Relaxed structures from a DFT study of VOCl3 adsorbed on α-cristobalite SiO2(101) with 4.9 single silanols per nm²

They can include metastable forms and reference structures, such as a clean host or a free molecule. Learned potentials proposed many of the starting structures, and made any amorphous part.

A slab (Cl3H16O65Si32V), relaxed in r2SCAN+rVV10 with the first 40 atoms held:
117
Lattice="12.8567 0 0 -2.0524 12.6918 0 0 0 29" pbc="T T F"
H 7.08 2.814 5
H 3.353 5.987 5
H -0.375 9.16 5
H 8.755 12.333 5
H 1.73 0.184 5.474
H 10.859 3.357 5.474
H 7.132 6.53 5.474
H 3.405 9.703 5.474
O 5.86 1.102 6.332
O 2.133 4.275 6.332
O 11.262 7.448 6.332
O 7.535 10.621 6.332
Si 6.589 2.542 6.355
Si 2.862 5.715 6.355
Si -0.866 8.888 6.355
Si 8.264 12.061 6.355
Si 2.254 0.294 6.843
O 9.267 0.518 6.773
Si 11.383 3.467 6.843
O 5.539 3.691 6.773
Si 7.656 6.64 6.843
O 1.812 6.864 6.773
Si 3.929 9.813 6.843
O 10.941 10.037 6.773
O 0 2.816 6.898
O 9.129 5.989 6.898
O 5.402 9.162 6.898
O 1.675 12.335 6.898
Si 5.232 0.017 7.345
O 2.383 1.84 7.29
Si 1.505 3.19 7.345
O 11.512 5.013 7.29
Si 10.634 6.363 7.345
O 7.785 8.186 7.29
Si 6.907 9.536 7.345
O 4.058 11.358 7.29
O 7.806 2.577 7.414
O 4.078 5.75 7.414
O 0.351 8.923 7.414
O 9.48 12.096 7.414
Si 5.378 4.89 7.85
Si 9.108 1.72 7.851
O 10.407 2.678 7.862
O 6.677 5.851 7.864
Si 1.651 8.064 7.851
O 2.954 9.02 7.864
Si 10.777 11.237 7.852
O -0.775 12.19 7.864
O 5.253 0.649 8.828
O 1.522 3.835 8.825
O 10.665 7.017 8.817
O 6.9 10.181 8.826
O 8.936 1.146 9.35
O 5.197 4.299 9.342
O 1.477 7.469 9.344
O 10.551 10.661 9.344
O 9.18 5.381 10.225
Si 4.583 0.442 10.279
O 0.093 2.183 10.269
Si 0.865 3.606 10.277
Si 9.982 6.787 10.253
O 5.466 8.576 10.323
Si 6.254 9.997 10.288
O 1.703 11.744 10.278
O 3.585 1.674 10.587
O -0.151 4.818 10.612
O 8.971 8.005 10.57
O 5.259 11.21 10.641
Si 9.421 1.39 10.877
Si 5.681 4.521 10.871
Si 1.931 7.717 10.879
Si 11.062 10.862 10.868
O -0.328 10.226 11.047
O 10.883 0.764 11.142
O 7.154 3.925 11.13
O 9.554 2.963 11.216
O 5.796 6.103 11.195
O 3.404 7.11 11.163
O 2.06 9.289 11.199
O -1.659 12.427 11.241
O 5.741 0.467 11.405
Si 12.435 1.121 11.39
O 2.032 3.645 11.399
Si 8.698 4.322 11.361
O 11.135 6.797 11.388
Si 4.953 7.456 11.363
O 7.437 10.006 11.39
Si 1.2 10.645 11.36
Si 3.352 2.779 11.749
Si -0.393 5.948 11.75
Si 8.741 9.113 11.731
O 8.354 0.652 11.836
O 4.63 3.768 11.838
O 0.874 6.952 11.833
O 10.026 10.085 11.845
Si 5.031 12.343 11.791
O 8.922 4.999 12.825
O 1.384 11.282 12.841
O -0.19 1.764 12.865
O 5.243 8.046 12.893
H 6.18 8.226 13.099
O 8.328 8.367 13.121
H 0.715 1.724 13.204
O 3.003 2.058 13.165
H 9.82 4.944 13.179
O -0.752 5.256 13.177
O 4.73 11.7 13.239
H 8.729 7.514 13.322
H 3.49 1.262 13.403
H -0.254 4.479 13.449
H 1.963 10.793 13.438
H 5.389 11.194 13.724
O 2.958 9.016 14.006
Cl 3.713 6.025 14.299
V 4.006 8.136 14.766
Cl 5.787 9.32 15.348
Cl 3.186 8.059 16.761

A slab (Cl3H16O65Si32V), relaxed in r2SCAN+rVV10 with the first 40 atoms held:
117
Lattice="12.8567 0 0 -2.0524 12.6918 0 0 0 29" pbc="T T F"
H 7.08 2.814 5
H 3.353 5.987 5
H -0.375 9.16 5
H 8.755 12.333 5
H 1.73 0.184 5.474
H 10.859 3.357 5.474
H 7.132 6.53 5.474
H 3.405 9.703 5.474
O 5.86 1.102 6.332
O 2.133 4.275 6.332
O 11.262 7.448 6.332
O 7.535 10.621 6.332
Si 6.589 2.542 6.355
Si 2.862 5.715 6.355
Si -0.866 8.888 6.355
Si 8.264 12.061 6.355
Si 2.254 0.294 6.843
O 9.267 0.518 6.773
Si 11.383 3.467 6.843
O 5.539 3.691 6.773
Si 7.656 6.64 6.843
O 1.812 6.864 6.773
Si 3.929 9.813 6.843
O 10.941 10.037 6.773
O 0 2.816 6.898
O 9.129 5.989 6.898
O 5.402 9.162 6.898
O 1.675 12.335 6.898
Si 5.232 0.017 7.345
O 2.383 1.84 7.29
Si 1.505 3.19 7.345
O 11.512 5.013 7.29
Si 10.634 6.363 7.345
O 7.785 8.186 7.29
Si 6.907 9.536 7.345
O 4.058 11.358 7.29
O 7.806 2.577 7.414
O 4.078 5.75 7.414
O 0.351 8.923 7.414
O 9.48 12.096 7.414
Si 9.108 1.72 7.851
O 10.407 2.678 7.863
Si 5.378 4.891 7.852
O 6.679 5.848 7.863
Si 1.65 8.064 7.853
O 2.952 9.021 7.863
Si 10.781 11.238 7.852
O -0.775 12.195 7.863
O 5.244 0.656 8.825
O 1.524 3.839 8.82
O 10.651 7.009 8.822
O 6.899 10.173 8.829
O 5.195 4.298 9.344
O 8.941 1.145 9.351
O 1.457 7.486 9.35
O 10.594 10.668 9.353
O 0.042 2.195 10.228
O 9.15 5.387 10.238
Si 4.555 0.429 10.26
Si 0.836 3.609 10.254
Si 9.96 6.789 10.258
O 5.422 8.561 10.289
Si 6.227 9.966 10.28
O 1.708 11.709 10.251
O 3.545 1.65 10.575
O -0.178 4.823 10.576
O 8.961 8.014 10.581
O 5.239 11.201 10.614
Si 9.392 1.394 10.887
Si 5.65 4.537 10.881
Si 1.917 7.705 10.889
Si 11.052 10.893 10.891
O 10.854 0.783 11.195
O 9.514 2.967 11.226
O 7.119 3.932 11.165
O 5.766 6.11 11.211
O 3.381 7.088 11.153
O 2.034 9.275 11.246
O -0.34 10.282 11.166
O -1.684 12.464 11.248
O 5.704 0.455 11.398
Si 12.41 1.157 11.379
O 1.989 3.626 11.389
Si 8.664 4.331 11.376
O 11.114 6.793 11.393
Si 4.926 7.478 11.398
O 7.398 9.978 11.396
Si 1.212 10.654 11.386
Si 3.317 2.766 11.73
Si -0.416 5.933 11.735
Si 8.721 9.12 11.744
O 8.315 0.643 11.828
O 4.586 3.762 11.826
O 0.849 6.933 11.832
O 9.985 10.126 11.834
Si 4.999 12.328 11.758
O -0.173 1.849 12.832
O 8.913 4.998 12.843
O 5.135 8.079 12.888
O 1.456 11.322 12.853
H 0.745 1.812 13.14
O 2.96 2.034 13.143
O -0.768 5.191 13.143
H 9.829 4.974 13.156
H 6.045 8.164 13.2
O 8.399 8.38 13.158
H 2.351 11.24 13.208
O 4.666 11.666 13.201
H 3.387 1.191 13.33
H -0.371 4.328 13.305
H 8.751 7.493 13.289
H 5.383 11.201 13.648
O 7.363 11.26 14.231
Cl 9.88 1.511 14.71
Cl 10.304 11.72 14.766
V 8.259 12.165 15.148
Cl 7.774 11.735 17.179

A slab (Cl3H16O65Si32V), relaxed in r2SCAN+rVV10 with the first 40 atoms held:
117
Lattice="12.8567 0 0 -2.0524 12.6918 0 0 0 29" pbc="T T F"
H 7.08 2.814 5
H 3.353 5.987 5
H -0.375 9.16 5
H 8.755 12.333 5
H 1.73 0.184 5.474
H 10.859 3.357 5.474
H 7.132 6.53 5.474
H 3.405 9.703 5.474
O 5.86 1.102 6.332
O 2.133 4.275 6.332
O 11.262 7.448 6.332
O 7.535 10.621 6.332
Si 6.589 2.542 6.355
Si 2.862 5.715 6.355
Si -0.866 8.888 6.355
Si 8.264 12.061 6.355
Si 2.254 0.294 6.843
O 9.267 0.518 6.773
Si 11.383 3.467 6.843
O 5.539 3.691 6.773
Si 7.656 6.64 6.843
O 1.812 6.864 6.773
Si 3.929 9.813 6.843
O 10.941 10.037 6.773
O 0 2.816 6.898
O 9.129 5.989 6.898
O 5.402 9.162 6.898
O 1.675 12.335 6.898
Si 5.232 0.017 7.345
O 2.383 1.84 7.29
Si 1.505 3.19 7.345
O 11.512 5.013 7.29
Si 10.634 6.363 7.345
O 7.785 8.186 7.29
Si 6.907 9.536 7.345
O 4.058 11.358 7.29
O 7.806 2.577 7.414
O 4.078 5.75 7.414
O 0.351 8.923 7.414
O 9.48 12.096 7.414
Si 9.1 1.717 7.85
O 10.408 2.668 7.866
Si 5.381 4.893 7.851
O 6.681 5.849 7.864
Si 1.651 8.066 7.855
O 2.954 9.021 7.862
Si 10.778 11.238 7.853
O -0.774 12.193 7.864
O 5.261 0.667 8.82
O 1.508 3.8 8.841
O 10.66 6.998 8.826
O 6.94 10.178 8.822
O 8.853 1.132 9.332
O 5.207 4.319 9.352
O 1.472 7.511 9.363
O 10.583 10.672 9.354
O 9.263 5.291 10.248
O 5.515 8.479 10.223
O 1.781 11.647 10.198
Si 4.611 0.373 10.26
O 0.06 2.159 10.302
Si 0.863 3.563 10.302
Si 10.013 6.727 10.276
Si 6.281 9.906 10.263
O 3.568 1.555 10.631
O 8.973 7.915 10.621
O 5.245 11.092 10.611
O -0.118 4.788 10.665
Si 9.384 1.294 10.852
Si 5.712 4.52 10.879
Si 1.962 7.707 10.897
Si 11.069 10.852 10.889
O 10.85 0.637 10.977
O 7.179 3.904 11.117
O 3.436 7.094 11.12
O -0.305 10.252 11.092
O 9.538 2.85 11.254
O 5.809 6.077 11.283
O 2.076 9.269 11.303
O -1.679 12.409 11.316
O 5.767 0.398 11.385
Si 12.353 1.076 11.374
O 2.063 3.56 11.396
Si 8.735 4.245 11.378
O 11.177 6.77 11.395
Si 4.983 7.46 11.373
O 7.445 9.928 11.386
Si 1.233 10.642 11.354
Si 3.398 2.73 11.72
O 8.357 0.514 11.831
O 4.659 3.716 11.815
Si -0.356 5.931 11.794
O 0.922 6.921 11.849
Si 8.755 9.054 11.753
O 10.039 10.036 11.832
Si 5.027 12.218 11.757
O 12.441 1.769 12.832
O 8.958 4.908 12.846
O 5.2 8.165 12.827
O 1.408 11.404 12.789
H 3.087 1.012 13.154
O 3.212 1.975 13.192
H 9.851 4.839 13.211
O -0.712 5.285 13.235
H 6.095 8.102 13.19
O 8.392 8.363 13.181
H 2.286 11.356 13.191
O 4.671 11.506 13.175
H 5.011 10.617 13.325
H 8.828 7.535 13.406
H -0.046 1.282 13.577
H -0.061 4.706 13.655
O 1.511 3.767 14.355
V 2.473 2.806 15.135
Cl 1.656 0.734 15.194
Cl 4.475 3.638 15.169
Cl 1.978 3.222 17.195

A slab (Cl3H16O65Si32V), relaxed in r2SCAN+rVV10 with the first 40 atoms held:
117
Lattice="12.8567 0 0 -2.0524 12.6918 0 0 0 29" pbc="T T F"
H 7.08 2.814 5
H 3.353 5.987 5
H -0.375 9.16 5
H 8.755 12.333 5
H 1.73 0.184 5.474
H 10.859 3.357 5.474
H 7.132 6.53 5.474
H 3.405 9.703 5.474
O 5.86 1.102 6.332
O 2.133 4.275 6.332
O 11.262 7.448 6.332
O 7.535 10.621 6.332
Si 6.589 2.542 6.355
Si 2.862 5.715 6.355
Si -0.866 8.888 6.355
Si 8.264 12.061 6.355
Si 2.254 0.294 6.843
O 9.267 0.518 6.773
Si 11.383 3.467 6.843
O 5.539 3.691 6.773
Si 7.656 6.64 6.843
O 1.812 6.864 6.773
Si 3.929 9.813 6.843
O 10.941 10.037 6.773
O 0 2.816 6.898
O 9.129 5.989 6.898
O 5.402 9.162 6.898
O 1.675 12.335 6.898
Si 5.232 0.017 7.345
O 2.383 1.84 7.29
Si 1.505 3.19 7.345
O 11.512 5.013 7.29
Si 10.634 6.363 7.345
O 7.785 8.186 7.29
Si 6.907 9.536 7.345
O 4.058 11.358 7.29
O 7.806 2.577 7.414
O 4.078 5.75 7.414
O 0.351 8.923 7.414
O 9.48 12.096 7.414
Si 5.377 4.892 7.85
Si 9.106 1.719 7.854
O 10.408 2.675 7.864
O 6.679 5.847 7.865
Si 1.646 8.064 7.851
O 2.953 9.015 7.865
Si 10.782 11.239 7.852
O -0.774 12.195 7.862
O 5.256 0.654 8.827
O 1.537 3.835 8.822
O 10.653 7.014 8.819
O 6.93 10.148 8.839
O 5.181 4.305 9.343
O 1.41 7.49 9.341
O 8.919 1.156 9.358
O 10.605 10.672 9.353
O 0.076 2.168 10.221
O 9.198 5.356 10.231
Si 4.598 0.402 10.274
Si 0.862 3.584 10.258
Si 9.986 6.773 10.263
O 5.423 8.558 10.3
Si 6.278 9.934 10.297
O 1.78 11.667 10.254
O 3.573 1.604 10.614
O -0.161 4.785 10.592
O 8.971 7.976 10.61
O 5.295 11.177 10.613
Si 9.4 1.376 10.89
Si 5.655 4.529 10.874
Si 1.915 7.67 10.868
Si 11.08 10.888 10.888
O 3.382 7.024 11.03
O 10.87 0.763 11.136
O 7.131 3.925 11.117
O -0.305 10.275 11.137
O 5.77 6.096 11.235
O 9.517 2.944 11.262
O 2.057 9.23 11.264
O -1.656 12.456 11.262
O 5.759 0.441 11.401
Si 12.418 1.138 11.369
O 2.017 3.593 11.392
Si 8.673 4.315 11.359
O 11.151 6.775 11.383
Si 4.904 7.453 11.363
O 7.434 9.924 11.426
Si 1.247 10.623 11.383
Si 3.343 2.739 11.749
Si -0.397 5.901 11.745
O 4.608 3.746 11.829
O 0.881 6.889 11.839
Si 8.779 9.088 11.783
O 10.019 10.125 11.831
Si 5.04 12.288 11.76
O 8.349 0.61 11.853
O -0.217 1.841 12.825
O 8.864 5.006 12.829
O 5.077 8.103 12.843
O 1.481 11.296 12.849
H 0.681 1.786 13.179
O 3.013 2.036 13.181
H 9.775 5.044 13.158
O -0.759 5.165 13.152
H 8.504 7.425 13.248
O 8.639 8.378 13.229
H 2.384 11.244 13.191
O 4.696 11.575 13.183
H -0.431 4.267 13.279
H 3.398 1.17 13.35
H 5.173 10.768 13.406
H 5.369 7.494 13.531
O 6.175 5.683 14.213
Cl 6.827 2.694 14.268
V 6.663 4.589 15.227
Cl 8.494 5.227 16.12
Cl 5.18 4.444 16.75
